Relaxed surfaces of YCaNiTaO6 (P21)

Miller indices refer to the conventional cell with roughly a = 5.4 Å, b = 5.6 Å, c = 7.7 Å, beta = 90.7°. A slab's termination, or an adsorbate's site, needn't be the most stable one. Unless it was free, the lattice is the bulk crystal's, which may come from another functional.

A (101) slab (8 Ca, 8 Ni, 48 O, 8 Ta and 8 Y atoms), relaxed in r2SCAN+U:
80
Lattice="5.6249 0 0 0 9.4824 0 0 0 32.8613" pbc="T T F"
Ni 2.709 8.975 8.026
O 3.156 1.274 8.233
O 5.22 6.066 8.245
O 1.002 8.543 8.518
O 1.778 3.823 8.917
Y 3.314 5.404 9.047
Ca 5.278 0.837 9.087
O 3.899 8.171 9.226
O 4.436 3.464 9.417
Ta 0.054 7.235 9.628
Ta 2.804 2.44 9.752
O 1.657 6.307 10.321
O 1.177 1.617 10.469
Y 0.411 4.146 10.858
O 4.573 5.964 10.858
O 3.858 1.263 11.001
Ca 2.507 8.87 11.039
O 0.181 8.541 11.181
O 2.594 3.723 11.428
Ni 0.012 0.93 12.037
Ni 2.843 5.66 12.084
O 5.407 2.897 12.64
O 3.039 7.558 12.792
O 1.045 5.336 13.044
Ca 5.374 7.27 13.047
O 1.749 0.64 13.204
Y 3.195 2.444 13.152
O 3.945 4.966 13.645
O 4.46 0.346 13.688
Ta 0.004 4.178 14.228
Ta 2.838 8.78 14.29
O 1.644 3.098 14.742
O 1.131 7.979 14.817
Y 0.395 1.047 15.239
O 4.549 2.799 15.236
Ca 2.508 5.753 15.277
O 3.856 7.639 15.466
O 0.227 5.358 15.737
O 2.593 0.581 15.833
Ni 2.839 2.564 16.429
Ni 0.027 7.302 16.432
O 5.406 9.285 17.029
O 3.039 4.509 17.124
O 1.043 2.227 17.395
Ca 5.32 4.113 17.585
O 1.737 7.067 17.626
Y 3.208 8.819 17.622
O 3.944 1.887 18.045
O 4.456 6.768 18.12
Ta 0.026 1.086 18.571
Ta 2.816 5.689 18.634
O 1.648 0.038 19.173
O 1.133 4.9 19.216
Y 0.383 7.423 19.71
O 4.562 9.226 19.657
Ca 2.562 2.596 19.814
O 3.857 4.53 19.817
O 0.226 2.309 20.07
O 2.594 6.969 20.221
Ni 0.031 4.207 20.777
Ni 2.824 8.936 20.824
O 5.407 6.143 21.434
O 2.994 1.325 21.68
Ca 5.319 0.996 21.822
O 1.046 8.603 21.86
O 1.761 3.902 22.003
Y 3.224 5.72 22.003
O 3.99 8.25 22.392
O 4.47 3.559 22.54
Ta 5.616 7.426 23.109
Ta 2.866 2.631 23.233
O 1.623 6.402 23.445
O 1.087 1.695 23.636
Y 0.502 4.462 23.815
Ca 2.466 9.029 23.775
O 4.59 6.043 23.944
O 3.815 1.324 24.344
O 2.408 3.801 24.616
O 0.343 8.592 24.629
Ni 5.522 0.891 24.836

A (010) slab (8 Ca, 8 Ni, 48 O, 8 Ta and 8 Y atoms), relaxed in r2SCAN+U with the first 32 atoms held:
80
Lattice="9.3825 0 0 -3.3237 8.8808 0 0 0 27.048" pbc="T T F"
Ca 6.932 3.261 11.832
Ca 0.579 7.701 11.832
O 2.594 3.86 11.91
O 5.624 8.301 11.91
Ta 7.012 0.053 12.145
Ta 0.659 4.493 12.145
Ni 3.863 2.232 12.158
Ni -2.49 6.673 12.158
O 5.19 0.653 12.353
O -1.163 5.093 12.353
Y 0.794 1.198 12.521
Y 3.824 5.638 12.521
O 7.704 1.539 13.196
O 1.351 5.979 13.196
O 5.129 3.424 13.275
O -1.224 7.864 13.275
O 0.534 3.301 13.773
O 3.563 7.742 13.773
O 2.844 1.583 13.872
O 5.874 6.023 13.872
Ca 5.48 1.18 14.644
Ca -0.873 5.62 14.644
O 0.435 0.58 14.722
O 3.464 5.02 14.722
Ni 8.549 2.208 14.97
Ta 5.4 4.388 14.958
Ni 2.196 6.648 14.97
Ta -0.953 8.828 14.958
O 7.222 3.788 15.165
O 0.869 8.228 15.165
Y 2.235 3.242 15.334
Y 5.265 7.683 15.334
O 5.299 3.186 7.762
O -1.054 7.627 7.763
O 3.017 1.547 8.431
O 6.046 5.988 8.431
Ca 5.248 1.253 8.944
Ca -1.105 5.693 8.944
O 0.401 0.603 9.147
Ta 5.364 4.355 9.123
O 3.43 5.043 9.147
Ta -0.989 8.795 9.123
Ni 8.524 2.083 9.594
O 7.304 3.685 9.566
Ni 2.171 6.523 9.594
O 0.951 8.126 9.566
Y 2.447 3.118 9.801
Y 5.476 7.558 9.801
O 7.205 0.878 10.368
O 4.693 2.909 10.419
O 0.852 5.318 10.368
O -1.66 7.349 10.419
O 2.512 1.124 11.087
O 0.169 2.826 11.102
O 5.541 5.564 11.087
O 3.198 7.267 11.102
O 4.77 2.861 16.037
O -1.583 7.301 16.037
O 7.335 0.956 16.129
O 0.982 5.396 16.129
O 0.139 2.896 16.636
O 3.168 7.336 16.636
O 2.453 1.037 16.709
O 5.482 5.478 16.709
Ca 7.085 3.135 17.34
Ca 0.732 7.575 17.34
Ni 3.866 2.092 17.57
O 2.72 3.728 17.557
Ni 6.896 6.532 17.57
O 5.75 8.168 17.557
Ta 6.959 0.023 17.96
O 5.125 0.66 18.03
Y 0.542 1.31 18.032
Ta 0.606 4.464 17.96
O -1.228 5.1 18.029
Y 3.571 5.75 18.032
O 7.817 1.506 18.73
O 1.464 5.947 18.73
O 0.699 3.109 19.225
O 3.728 7.55 19.225

A (001) slab (8 Ca, 8 Ni, 48 O, 8 Ta and 8 Y atoms), relaxed in r2SCAN+U:
80
Lattice="5.6249 0 0 0 10.7507 0 0 0 30.8283" pbc="T T F"
O 3.122 1.884 7.677
O 3.122 7.26 7.677
Ca 5.301 1.554 8.034
Ca 5.301 6.929 8.034
O 1.111 0.368 9.175
O 1.112 5.744 9.175
O 4.02 5.229 9.275
O 4.019 10.604 9.275
Ta 2.778 1.321 9.407
Ta 2.778 6.696 9.407
Ni 0.054 4.179 9.765
Ni 0.054 9.555 9.765
O 4.489 2.48 10.038
O 4.489 7.855 10.039
O 1.645 2.918 10.056
O 1.645 8.293 10.057
Y 3.168 3.998 11.438
Y 3.168 9.374 11.439
O 2.579 0.785 11.465
O 2.579 6.161 11.465
Y 0.398 1.545 11.582
O 5.37 4.767 11.607
Y 0.398 6.92 11.582
O 5.37 10.142 11.607
O 1.625 3.125 12.933
O 1.624 8.5 12.933
O 4.524 2.574 12.971
O 4.524 7.95 12.972
Ni 2.828 1.439 13.444
Ni 2.828 6.814 13.444
Ta 5.608 4.174 13.548
Ta 5.608 9.55 13.548
O 1.06 0.408 13.801
O 1.06 5.783 13.802
O 3.963 5.153 13.884
O 3.963 10.528 13.884
Ca 5.306 1.386 15.414
O 0.209 3.621 15.376
Ca 2.494 4.252 15.414
Ca 5.306 6.761 15.413
O 0.209 8.997 15.376
Ca 2.494 9.627 15.415
O 3.022 2.017 15.453
O 3.022 7.392 15.453
O 1.151 0.485 16.944
O 1.15 5.861 16.945
O 3.872 5.23 17.027
O 3.873 10.606 17.027
Ta 2.795 1.464 17.28
Ta 2.795 6.839 17.28
Ni 0.016 4.2 17.384
Ni 0.016 9.575 17.384
O 4.437 2.513 17.895
O 1.712 3.064 17.857
O 4.437 7.888 17.895
O 1.712 8.439 17.857
O 2.558 0.871 19.222
Y 3.21 4.093 19.246
O 2.557 6.247 19.222
Y 3.21 9.468 19.246
Y 0.355 1.64 19.39
O 5.392 4.853 19.363
Y 0.355 7.015 19.39
O 5.392 10.228 19.363
O 4.457 2.72 20.772
O 1.677 3.158 20.79
O 4.457 8.096 20.772
O 1.677 8.534 20.79
Ni 2.866 1.459 21.064
Ni 2.866 6.834 21.064
Ta 5.591 4.318 21.421
Ta 5.591 9.693 21.421
O 1.207 0.409 21.554
O 1.207 5.784 21.553
O 3.924 5.27 21.653
O 3.924 10.645 21.654
Ca 2.489 4.084 22.794
Ca 2.489 9.46 22.794
O 0.309 3.754 23.151
O 0.309 9.129 23.151

A (100) slab (8 Ca, 8 Ni, 48 O, 8 Ta and 8 Y atoms), relaxed in r2SCAN+U:
80
Lattice="5.6249 0 0 0 15.5022 0 0 0 26.6488" pbc="T T F"
O 1.205 2.22 7.709
O 1.205 9.971 7.709
O 3.886 1.911 8.477
O 3.886 9.662 8.477
O 5.431 7.555 8.946
O 5.431 15.306 8.946
Ta 0.073 1.805 9.024
Ta 0.073 9.556 9.024
Ca 2.527 3.529 9.136
Ca 2.527 11.28 9.136
Ni 0.13 5.731 9.55
Ni 0.13 13.482 9.55
Y 3.271 0.109 9.667
O 0.146 3.749 9.682
Y 3.271 7.86 9.668
O 0.146 11.5 9.682
O 2.005 5.966 10.066
O 2.005 13.718 10.066
O 1.564 1.376 10.411
O 1.564 9.127 10.411
O 4.479 6.176 11.006
O 4.479 13.927 11.006
O 4.493 1.382 11.076
O 4.493 9.133 11.076
O 2.99 3.709 11.438
O 2.99 11.46 11.438
Ca 5.307 3.564 11.891
Ta 2.766 5.53 11.924
Ca 5.307 11.315 11.891
Ta 2.766 13.281 11.924
Y 0.295 7.725 11.965
Y 0.295 15.476 11.965
Ni 2.774 1.805 12.109
Ni 2.774 9.556 12.109
O 2.529 7.519 12.477
O 2.529 15.271 12.477
O 1.04 5.306 12.754
O 1.04 13.057 12.754
O 0.984 2.077 13.102
O 0.984 9.828 13.102
O 3.797 5.31 13.547
O 3.797 13.061 13.547
O 3.852 2.081 13.895
O 3.852 9.832 13.895
O 5.341 7.618 14.172
O 5.341 15.369 14.172
Ni 5.587 5.582 14.54
Ni 5.587 13.333 14.54
Ta 5.578 1.857 14.725
Y 3.107 7.413 14.683
Ta 5.578 9.608 14.725
Y 3.107 15.163 14.683
Ca 2.494 3.823 14.758
Ca 2.494 11.574 14.758
O 0.178 3.678 15.211
O 0.178 11.429 15.211
O 1.666 1.21 15.643
O 1.68 6.005 15.573
O 1.666 8.962 15.643
O 1.68 13.756 15.573
O 4.376 6.01 16.237
O 4.376 13.762 16.237
O 4.817 1.42 16.583
O 4.817 9.171 16.583
O 2.958 3.638 16.966
Y 0.458 7.278 16.981
O 2.959 11.389 16.966
Y 0.458 15.029 16.981
Ni 2.943 1.656 17.099
Ni 2.943 9.407 17.099
Ca 5.339 3.858 17.513
Ca 5.339 11.609 17.512
Ta 2.886 5.582 17.625
Ta 2.886 13.333 17.625
O 2.618 7.583 17.703
O 2.618 15.334 17.703
O 1.073 5.475 18.171
O 1.073 13.226 18.171
O 4.017 5.167 18.94
O 4.018 12.918 18.94

A (001) slab (12 Ca, 12 Ni, 72 O, 12 Ta and 12 Y atoms), relaxed in r2SCAN+U with the first 52 atoms held:
120
Lattice="5.6249 0 0 0 10.7507 0 0 0 37.0278" pbc="T T F"
O 1.06 0.412 13.824
O 1.06 5.788 13.824
O 3.951 5.119 13.877
O 3.951 10.495 13.877
Ca 5.321 1.4 15.431
O 0.217 3.639 15.401
Ca 5.321 6.775 15.431
O 0.217 9.015 15.401
O 3.029 1.999 15.489
Ca 2.508 4.238 15.459
O 3.029 7.374 15.489
Ca 2.508 9.613 15.459
O 1.139 0.519 17.013
O 1.139 5.894 17.013
O 3.872 5.226 17.066
O 3.872 10.601 17.066
Ta 2.822 1.468 17.332
Ta 2.822 6.843 17.332
Ni 0.022 4.196 17.387
Ni 0.022 9.572 17.387
O 4.45 2.523 17.901
O 1.736 3.086 17.863
O 4.45 7.898 17.901
O 1.736 8.461 17.863
O 2.586 0.899 19.288
Y 0.385 1.612 19.339
Y 3.198 4.113 19.301
O 2.586 6.275 19.288
Y 0.385 6.988 19.339
Y 3.198 9.489 19.301
O 5.399 4.826 19.353
O 5.399 10.202 19.353
O 1.637 3.203 20.74
O 1.637 8.578 20.74
O 4.549 2.64 20.778
O 4.549 8.015 20.778
Ni 2.834 1.529 21.253
Ta 0.01 4.258 21.309
Ni 2.834 6.905 21.253
Ta 0.01 9.633 21.309
O 1.06 0.5 21.574
O 3.951 5.207 21.627
O 1.06 5.875 21.574
O 3.951 10.582 21.627
Ca 5.321 1.488 23.182
O 3.029 2.086 23.24
O 0.217 3.727 23.151
Ca 2.508 4.326 23.209
Ca 5.321 6.863 23.182
O 3.029 7.462 23.24
O 0.217 9.102 23.151
Ca 2.508 9.701 23.209
O 0.224 3.717 7.618
O 0.224 9.092 7.618
O 3.046 1.846 7.739
O 3.046 7.221 7.739
Ca 5.37 1.631 7.867
Ca 2.358 4.025 7.884
Ca 5.37 7.007 7.867
Ca 2.358 9.4 7.884
O 1.097 0.485 9.309
O 1.097 5.86 9.309
O 3.796 5.071 9.374
O 3.796 10.447 9.374
Ta 2.827 1.346 9.585
Ni 5.616 4.143 9.588
Ta 2.827 6.722 9.585
Ni 5.616 9.518 9.588
O 4.486 2.39 10.102
O 1.765 3.015 10.073
O 4.486 7.766 10.102
O 1.765 8.39 10.073
O 2.595 0.827 11.556
Y 0.396 1.521 11.592
Y 3.204 4.028 11.552
O 5.397 4.735 11.601
O 2.595 6.202 11.556
Y 0.396 6.896 11.592
Y 3.204 9.404 11.552
O 5.397 10.11 11.601
O 4.548 2.554 13.017
O 1.637 3.117 12.984
O 4.548 7.929 13.017
O 1.637 8.492 12.984
Ni 2.836 1.445 13.507
Ni 2.836 6.82 13.507
Ta 0.01 4.171 13.555
Ta 0.01 9.547 13.555
O 1.159 0.576 24.732
O 1.159 5.951 24.732
O 3.907 5.336 24.796
O 3.907 10.711 24.796
Ta 2.819 1.536 25.083
Ni 0.014 4.274 25.108
Ta 2.819 6.911 25.083
Ni 0.014 9.65 25.108
O 1.706 3.153 25.649
O 1.706 8.529 25.649
O 4.425 2.639 25.672
O 4.425 8.014 25.672
O 2.587 0.957 27.022
O 2.587 6.332 27.022
Y 0.369 1.785 27.135
Y 3.146 4.146 27.149
O 5.437 4.932 27.091
Y 0.369 7.161 27.135
Y 3.146 9.521 27.149
O 5.437 10.307 27.092
O 4.499 2.777 28.521
O 1.564 3.207 28.524
O 4.499 8.152 28.521
O 1.565 8.582 28.524
Ni 2.88 1.531 28.934
Ta 0.024 4.49 28.922
Ni 2.88 6.906 28.934
Ta 0.024 9.865 28.922
O 1.133 0.55 29.286
O 3.985 5.275 29.301
O 1.133 5.925 29.286
O 3.985 10.651 29.301

A (100) slab (12 Ca, 12 Ni, 72 O, 12 Ta and 12 Y atoms), relaxed in r2SCAN+U with the first 52 atoms held:
120
Lattice="5.6249 0 0 0 15.5022 0 0 0 31.9036" pbc="T T F"
O 0.217 3.749 12.443
O 0.217 11.5 12.443
O 1.637 1.332 12.94
O 1.637 9.083 12.94
O 1.736 6.205 13.025
O 1.736 13.956 13.025
O 4.549 1.364 13.504
O 4.549 9.115 13.504
O 4.45 6.237 13.589
O 4.45 13.988 13.589
O 3.029 3.82 14.085
O 3.029 11.571 14.085
Y 0.385 7.665 14.515
Y 0.385 15.416 14.515
Ni 2.834 1.827 14.62
Ta 2.822 5.656 14.637
Ni 2.834 9.578 14.62
Ta 2.822 13.407 14.637
Ca 5.321 3.755 14.683
Ca 5.321 11.506 14.683
O 2.586 7.605 15.227
O 2.586 15.356 15.227
O 1.139 5.327 15.582
O 1.139 13.078 15.582
O 1.06 2.136 15.652
O 1.06 9.887 15.652
O 3.951 2.181 16.321
O 3.872 5.372 16.251
O 3.951 9.933 16.321
O 3.872 13.123 16.251
O 5.399 7.654 16.676
O 5.399 15.405 16.676
Ca 2.508 3.753 17.221
Ca 2.508 11.504 17.221
Ta 0.01 1.852 17.267
Ni 0.022 5.682 17.284
Ta 0.01 9.603 17.267
Ni 0.022 13.433 17.284
Y 3.198 7.594 17.389
Y 3.198 15.345 17.389
O 0.217 3.689 17.818
O 0.217 11.44 17.818
O 1.637 1.271 18.315
O 1.637 9.022 18.315
O 1.736 6.145 18.4
O 1.736 13.896 18.4
O 4.549 1.303 18.879
O 4.549 9.054 18.879
O 4.45 6.176 18.964
O 4.45 13.927 18.964
O 3.029 3.759 19.46
O 3.029 11.51 19.46
O 1.696 6.402 7.79
O 1.696 14.153 7.79
O 4.591 6.074 8.353
O 4.591 13.825 8.353
O 2.995 3.803 8.867
O 2.995 11.554 8.867
Ta 2.873 5.739 9.034
Ta 2.873 13.49 9.034
Y 0.405 7.44 9.255
Y 0.405 15.191 9.255
Ca 5.324 4.055 9.395
Ca 5.324 11.806 9.395
Ni 2.688 2 9.542
Ni 2.688 9.751 9.542
O 2.659 0.033 9.8
O 2.659 7.784 9.8
O 0.791 2.102 10.055
O 0.791 9.853 10.055
O 1.173 5.506 10.274
O 1.173 13.258 10.274
O 3.861 5.541 10.905
O 3.861 13.292 10.905
O 3.876 2.243 11.061
O 3.876 9.994 11.061
O 5.429 7.718 11.389
O 5.429 15.469 11.389
Ca 2.527 4.012 11.839
Ca 2.527 11.763 11.839
Ta 5.621 1.897 11.925
Ta 5.621 9.648 11.925
Ni 0.005 5.754 11.95
Y 3.197 7.599 11.961
Ni 0.005 13.505 11.95
Y 3.197 15.35 11.961
Y 0.385 7.661 19.943
Y 0.385 15.412 19.943
Ni 2.818 1.754 19.953
Ta 2.809 5.612 19.979
Ni 2.818 9.505 19.953
Ta 2.808 13.363 19.979
Ca 5.34 3.496 20.065
Ca 5.34 11.247 20.065
O 2.617 7.541 20.514
O 2.617 15.292 20.514
O 1.063 5.265 20.843
O 1.063 13.016 20.843
O 1.048 1.967 20.999
O 1.048 9.718 20.999
O 3.985 2.002 21.63
O 3.985 9.753 21.63
O 3.603 5.406 21.848
O 3.603 13.157 21.848
O 5.472 7.475 22.103
O 5.472 15.226 22.104
Ni 5.501 5.508 22.361
Ni 5.501 13.259 22.361
Ca 2.512 3.453 22.509
Ca 2.512 11.204 22.509
Y 3.217 0.068 22.649
Y 3.218 7.819 22.649
Ta 0.061 1.769 22.87
Ta 0.061 9.52 22.87
O 0.182 3.705 23.037
O 0.182 11.456 23.037
O 1.779 1.434 23.551
O 1.779 9.185 23.55
O 4.508 1.106 24.114
O 4.508 8.858 24.114

A (011) slab (20 Ca, 20 Ni, 120 O, 20 Ta and 20 Y atoms), relaxed in r2SCAN+U with the first 78 atoms held:
200
Lattice="10.7507 0 0 -5.2878 9.5766 0 0 0 38.0675" pbc="T T F"
O 0.237 1.129 15.136
O 5.613 1.129 15.136
Ca -1.313 3.304 15.348
Ca 4.063 3.304 15.348
O -0.724 8.153 15.4
O 4.651 8.153 15.4
O -0.325 5.406 15.507
O 5.05 5.406 15.507
O -3.028 6.421 15.484
O 2.347 6.421 15.484
O 1.824 3.635 15.752
O 7.199 3.635 15.752
Y -3.938 8.501 15.903
Y 1.437 8.501 15.903
O 2.94 0.793 16.093
O 8.316 0.793 16.093
Ni 1.267 1.912 16.76
Ni 6.642 1.912 16.76
Ni -1.354 6.708 16.755
Ni 4.021 6.708 16.755
O -0.431 2.871 17.445
O 4.944 2.871 17.445
Ca 1.225 4.934 17.64
Ca 6.6 4.934 17.64
O 0.637 0.176 17.714
O 6.012 0.176 17.714
O 0.343 7.061 17.879
O 5.719 7.061 17.879
O -2.465 8.1 17.863
O 2.911 8.1 17.863
O -1.911 5.215 18.08
O 3.464 5.215 18.08
Y 3.851 0.546 18.201
Y 9.226 0.546 18.201
O 2.377 2.534 18.427
O 7.753 2.534 18.427
Ta -1.38 3.602 18.994
Ta 3.995 3.602 18.994
Ta -4.083 8.308 19.054
Ta 1.293 8.308 19.054
O 0.237 4.433 19.688
O 5.613 4.433 19.688
Ca -1.313 6.607 19.9
Ca 4.063 6.607 19.9
O 2.26 0.148 20.037
O 7.635 0.148 20.037
O -0.812 1.88 19.952
O 4.564 1.88 19.952
O -0.325 8.71 20.059
O 5.05 8.71 20.059
O -3.552 6.938 20.304
O 1.824 6.938 20.304
Y 1.35 2.229 20.455
Y 6.725 2.229 20.455
O 2.94 4.097 20.646
O 8.316 4.097 20.646
Ni 3.934 0.435 21.307
Ni 9.309 0.435 21.307
Ni 1.267 5.216 21.313
Ni 6.642 5.216 21.313
O -0.431 6.175 21.997
O 4.944 6.175 21.997
Ca -4.15 8.237 22.192
Ca 1.225 8.237 22.192
O 0.637 3.48 22.267
O 6.012 3.48 22.267
O 0.256 0.789 22.431
O 5.631 0.789 22.431
O 2.823 1.827 22.416
O 8.198 1.827 22.416
O -1.911 8.518 22.632
O 3.464 8.518 22.632
Y -1.525 3.85 22.754
Y 3.851 3.85 22.754
O -2.998 5.838 22.98
O 2.377 5.838 22.98
Ta -1.38 6.905 23.547
Ta 3.995 6.905 23.547
Ni 4.079 0.241 8.148
Ni 9.456 0.241 8.149
O -0.375 5.911 8.38
O 5 5.911 8.38
O 0.481 2.911 8.488
O 5.857 2.912 8.488
Ca -4.042 7.5 8.565
Ca 1.334 7.501 8.566
O 0.466 0.132 8.705
O 5.84 0.132 8.706
O 2.978 1.611 8.691
O 8.354 1.61 8.692
O -1.896 8.238 8.969
O 3.48 8.239 8.969
Y -1.423 3.591 9.179
Y 3.953 3.591 9.178
O -2.889 5.564 9.375
O 2.486 5.565 9.376
Ta 1.23 1.695 9.709
Ta 6.605 1.695 9.709
Ta -1.272 6.579 9.863
Ta 4.103 6.579 9.864
O 0.345 7.388 10.604
O 5.72 7.388 10.604
O 2.28 3.109 10.845
O 7.656 3.109 10.846
O -0.354 2.063 10.876
O 5.021 2.063 10.876
O -0.733 4.86 10.896
O 4.642 4.86 10.897
Ca -1.313 9.542 10.975
Ca 4.061 9.543 10.975
O 1.774 0.351 11.133
O 7.148 0.351 11.133
Y 1.452 5.205 11.327
Y 6.827 5.205 11.327
O -2.331 7.134 11.584
O 3.044 7.134 11.584
Ni -1.375 3.374 12.176
Ni 4 3.374 12.176
Ni -4.005 8.206 12.175
Ni 1.37 8.206 12.176
Ca 1.207 1.634 12.942
Ca 6.583 1.635 12.942
O -0.316 9.125 12.935
O 5.06 9.125 12.935
O 0.734 6.443 13.175
O 6.109 6.443 13.175
O 0.312 3.741 13.344
O 5.687 3.741 13.344
O -2.475 4.771 13.304
O 2.9 4.771 13.304
O 3.458 1.891 13.494
O 8.833 1.891 13.494
Y -1.44 6.814 13.633
Y 3.935 6.814 13.633
O -2.902 8.811 13.885
O 2.473 8.811 13.885
Ta 3.999 0.301 14.435
Ta 9.375 0.301 14.435
Ta 1.282 4.996 14.471
Ta 6.657 4.996 14.471
Ta 1.208 2.037 23.563
Ta 6.583 2.037 23.563
O 0.228 7.757 24.262
O 5.603 7.757 24.262
Ca 3.983 0.34 24.426
Ca 9.358 0.34 24.426
O -0.797 5.185 24.518
O 4.579 5.185 24.518
O -0.405 2.434 24.63
O 4.971 2.434 24.63
O 2.253 3.452 24.607
O 7.629 3.452 24.607
O 1.75 0.668 24.834
O 7.125 0.668 24.834
Y 1.362 5.533 25.039
Y 6.738 5.533 25.039
O -2.422 7.38 25.226
O 2.954 7.38 25.226
Ni -1.455 3.747 25.828
Ni 3.92 3.747 25.828
Ni -4.083 8.526 25.807
Ni 1.292 8.526 25.807
O 4.923 0.064 26.593
O 10.298 0.064 26.593
Ca 1.065 2.021 26.622
Ca 6.441 2.021 26.622
O 0.671 6.832 26.864
O 6.046 6.832 26.864
O 0.267 4.115 27.004
O 5.643 4.115 27.004
O -2.54 5.098 27.005
O 2.835 5.098 27.005
O 3.263 2.257 27.214
O 8.639 2.257 27.214
Y -1.502 7.09 27.376
Y 3.873 7.09 27.376
O -2.962 9.118 27.433
O 2.413 9.118 27.433
Ta 3.865 0.637 28.098
Ta 9.24 0.637 28.098
Ta 1.195 5.393 28.257
Ta 6.57 5.393 28.257
Ca -1.404 3.792 28.744
Ca 3.971 3.793 28.744
O -0.078 1.715 28.93
O 5.297 1.715 28.93
O -0.77 8.603 29.023
O 4.605 8.603 29.023
O -0.444 5.756 29.061
O 4.932 5.756 29.061
O -3.109 6.787 29.081
O 2.267 6.787 29.081
Y -4.032 8.667 29.262
Y 1.343 8.667 29.262
O 1.824 4.006 29.504
O 7.2 4.006 29.504
O 2.571 0.836 29.752
O 7.947 0.836 29.752
Ni 1.433 2.273 29.9
Ni 6.808 2.273 29.9
